Relaxed structures: AgIn

The cell and atoms relaxed within their starting symmetry. The learned potential PET-MAD chose the sites of any additives.

The crystal (AgIn), relaxed in r2SCAN:
{"group": "Pm-3m", "cell": {"a": 3.46}, "sites": [["Ag", "1b", 0.5, 0.5, 0.5], ["In", "1a", 0, 0, 0]]}
